Relaxed structures from a DFT study of gaseous WO2(OH); name: hydroxodioxotungsten

They can include metastable forms and fragments. An ion may have rearranged or come apart. Learned potentials proposed many of the starting structures.

The neutral form of WO2(OH) (1 H, 3 O and 1 W atoms, doublet), relaxed in ωB97X-D3(BJ):
5
pbc="F F F"
W -0.43 -0.091 0.418
O -1.134 -1.633 0.594
O -1.574 1.105 0.015
O 1.338 0.001 -0.228
H 1.8 0.618 -0.798

The cation of WO2(OH) (1 H, 3 O and 1 W atoms, charge +1, singlet), relaxed in ωB97X-D3(BJ):
5
pbc="F F F"
W -0.622 -0.31 -0.426
O -0.914 -1.419 0.79
O -1.466 1.053 0.041
O 1.15 0.078 -0.409
H 1.853 0.598 0.004

The anion of WO2(OH) (1 H, 3 O and 1 W atoms, charge -1, singlet), relaxed in ωB97X-D3(BJ):
5
pbc="F F F"
W -0.49 -0.141 0.128
O -1.372 -1.561 0.592
O -1.409 1.326 0.02
O 1.408 -0.214 -0.243
H 1.862 0.591 -0.496
